Relaxed surfaces of Sc7N7Ga (P3m1)

Miller indices refer to the conventional cell with roughly a = 3.2 Å, c = 20.2 Å. A slab's termination, or an adsorbate's site, needn't be the most stable one. Unless it was free, the lattice is the bulk crystal's, which may come from another functional.

A (01-16) slab (5 Ga, 35 N and 35 Sc atoms, net moment 0.6 μB), relaxed in r2SCAN with the first 25 atoms held:
75
Lattice="3.1791 0 0 0 26.197 0 0 0 24.8074" pbc="T T F"
Sc 1.59 1.204 10.566
N 0 25.785 10.697
Sc 1.59 24.26 10.753
Sc 1.59 21.141 10.922
N 0 22.566 10.947
N 1.59 17.244 11.724
Ga 0 18.64 11.772
N 1.59 14.067 11.94
Sc 0 15.575 11.897
Sc 0 12.412 12.102
N 1.59 10.878 12.166
Sc 0 9.253 12.304
N 1.59 7.695 12.388
Sc 0 6.094 12.505
N 1.59 4.512 12.608
Sc 0 2.941 12.703
N 1.59 1.324 12.834
Sc 0 25.996 12.89
Sc 0 22.878 13.059
N 1.59 24.302 13.084
N 0 18.98 13.861
Ga 1.59 20.376 13.909
Sc 1.59 17.311 14.034
N 0 15.803 14.077
Sc 1.59 14.148 14.239
Ga 0 15.037 7.147
N 1.59 13.606 7.549
Sc 0 12.104 7.66
N 1.59 10.501 7.767
Sc 0 8.966 7.876
N 1.59 7.352 7.971
Sc 0 5.809 8.08
N 1.59 4.188 8.169
Sc 0 2.654 8.288
N 1.59 1.007 8.369
Sc 0 25.705 8.499
N 1.59 24.012 8.567
Sc 0 19.421 8.733
Sc 0 22.568 8.701
N 1.59 20.781 8.765
Ga 1.59 16.875 9.534
Sc 1.59 13.915 9.673
N 0 15.543 9.657
N 0 12.304 9.837
Sc 1.59 10.712 9.941
N 0 9.114 10.057
Sc 1.59 7.533 10.153
N 0 5.941 10.26
Sc 1.59 4.365 10.362
N 0 2.771 10.46
Sc 1.59 10.994 14.426
N 0 12.609 14.355
Sc 1.59 7.84 14.627
N 0 9.435 14.554
Sc 1.59 4.687 14.824
N 0 6.262 14.762
Sc 1.59 1.537 15.032
N 0 3.081 14.986
Sc 1.59 24.595 15.294
N 0 26.052 15.274
Ga 0 22.006 15.902
N 1.59 20.641 15.986
Sc 0 19.034 16.068
N 1.59 17.529 16.183
Sc 0 15.872 16.297
N 1.59 14.368 16.414
Sc 0 12.711 16.515
N 1.59 11.179 16.634
Sc 0 9.571 16.714
N 1.59 7.999 16.841
Sc 0 6.446 16.915
Sc 0 3.351 17.123
N 1.59 4.825 17.06
N 1.59 1.651 17.32
Sc 0 0.3 17.388

A (01-13) slab (5 Ga, 35 N and 35 Sc atoms, net moment 1 μB), relaxed in r2SCAN with the first 41 atoms held:
75
Lattice="3.1791 0 0 -1.5896 21.9458 0 0 0 30.287" pbc="T T F"
N 0 8.841 11.857
Sc 0 18.592 11.858
Sc 1.59 10.384 12.221
N 1.59 20.239 12.18
Sc 0 2.255 12.552
N 0 11.948 12.576
Ga 0 21.56 12.634
N 1.59 3.61 12.991
Sc 1.59 13.464 12.951
Sc 0 5.286 13.301
N 0 15.058 13.294
N 1.59 6.762 13.692
Sc 1.59 16.543 13.681
Sc 0 8.346 14.039
N 0 18.174 14.009
N 1.59 9.877 14.408
Sc 1.59 19.628 14.409
N 0 21.275 14.73
Sc 0 11.42 14.772
Sc 1.59 3.291 15.102
N 1.59 12.985 15.127
Ga 0 0.65 15.185
N 0 4.647 15.542
Sc 0 14.5 15.502
N 1.59 16.094 15.845
Sc 1.59 6.323 15.852
N 0 7.798 16.243
Sc 0 17.579 16.232
Sc 1.59 9.382 16.59
N 1.59 19.21 16.56
N 0 10.913 16.959
Sc 0 20.664 16.96
N 0 0.366 17.281
Sc 1.59 12.456 17.323
Ga 1.59 1.686 17.735
Sc 0 4.327 17.653
N 0 14.021 17.678
N 1.59 5.683 18.093
Sc 1.59 15.536 18.053
Sc 0 7.359 18.403
N 0 17.13 18.396
Sc 0 0.536 7.236
N 1.59 1.746 7.758
Sc 0 3.379 8.291
N 1.59 4.77 8.61
Sc 0 6.344 9.04
N 1.59 7.832 9.352
Sc 0 9.374 9.742
Sc 1.59 1.198 9.898
N 1.59 10.91 10.084
N 0 2.618 10.376
Sc 0 12.441 10.459
Sc 1.59 4.248 10.785
N 1.59 14.004 10.809
N 0 5.764 11.134
Sc 0 15.514 11.175
Sc 1.59 7.313 11.511
N 1.59 17.109 11.529
N 1.59 8.841 18.741
Sc 1.59 18.614 18.764
Sc 0 10.427 19.086
N 0 20.174 19.094
N 1.59 11.954 19.458
Sc 1.59 21.676 19.463
N 1.59 1.25 19.751
Sc 0 13.503 19.807
Ga 0 2.704 20.113
N 1.59 15.05 20.177
Sc 0 16.589 20.532
N 1.59 18.125 20.891
Sc 0 19.665 21.247
N 1.59 21.184 21.556
Sc 1.59 0.821 21.844
N 0 2.294 22.123
Ga 1.59 3.704 22.712

A (01-16) slab (5 Ga, 35 N and 35 Sc atoms, net moment 2.5 μB), relaxed in r2SCAN with the first 28 atoms held:
75
Lattice="3.1791 0 0 0 26.197 0 0 0 25.4592" pbc="T T F"
Sc 1.59 21.141 10.748
N 0 22.566 10.773
N 1.59 17.244 11.55
Ga 0 18.64 11.599
Sc 0 15.575 11.724
N 1.59 14.067 11.766
Sc 0 12.412 11.929
N 1.59 10.878 11.992
Sc 0 9.253 12.13
N 1.59 7.695 12.214
Sc 0 6.094 12.332
N 1.59 4.512 12.434
Sc 0 2.941 12.529
N 1.59 1.324 12.66
Sc 0 25.996 12.717
Sc 0 22.878 12.885
N 1.59 24.302 12.91
N 0 18.98 13.687
Ga 1.59 20.376 13.736
N 0 15.803 13.903
Sc 1.59 17.311 13.861
N 0 12.614 14.129
Sc 1.59 14.148 14.066
Sc 1.59 10.989 14.267
N 0 9.431 14.351
Sc 1.59 7.831 14.468
N 0 6.249 14.571
Sc 1.59 4.677 14.666
N 1.59 10.535 7.534
Sc 0 11.893 7.482
Sc 0 8.845 7.714
N 1.59 7.373 7.777
Sc 0 5.748 7.918
N 1.59 4.203 7.989
Sc 0 2.625 8.124
N 1.59 1.022 8.198
Sc 0 25.699 8.336
N 1.59 24.029 8.41
Sc 0 19.47 8.545
Sc 0 22.585 8.528
N 1.59 20.828 8.595
Ga 1.59 16.868 9.382
N 0 15.499 9.518
N 0 12.32 9.554
Sc 1.59 13.966 9.571
Sc 1.59 10.685 9.799
N 0 9.116 9.851
Sc 1.59 7.504 10.006
N 0 5.939 10.073
Sc 1.59 4.349 10.204
N 0 2.772 10.286
Sc 1.59 1.203 10.411
N 0 25.791 10.503
Sc 1.59 24.261 10.619
N 0 3.086 14.801
Sc 1.59 1.511 14.878
N 0 26.09 15.057
Sc 1.59 24.565 15.186
Ga 0 21.988 15.621
N 1.59 20.615 15.827
Sc 0 19.036 15.909
N 1.59 17.508 16.008
Sc 0 15.874 16.121
N 1.59 14.353 16.23
Sc 0 12.712 16.328
N 1.59 11.182 16.448
Sc 0 9.56 16.534
Sc 0 6.421 16.743
N 1.59 8.008 16.66
N 0 23.608 16.774
Sc 0 3.314 16.95
N 1.59 4.84 16.877
N 1.59 1.679 17.123
Sc 0 0.26 17.235
Ga 1.59 24.106 17.971

A (0001) slab (1 Ga, 7 N and 7 Sc atoms, net moment 1.6 μB), relaxed in r2SCAN with the first 7 atoms held:
15
Lattice="3.1791 0 0 -1.5896 2.7532 0 0 0 32.7543" pbc="T T F"
Sc 0 1.835 12.533
N 1.59 0.918 13.813
Sc 0 0 15.106
N 0 1.835 16.422
Sc 1.59 0.918 17.684
N 0 0 19.032
Sc 0 1.835 20.263
Sc 0 0 7.431
N 0 1.835 8.543
Sc 1.59 0.918 9.975
N 0 0 11.193
N 1.59 0.918 21.599
Sc 0 0 22.857
N 0 1.835 24.185
Ga 1.59 0.918 25.321
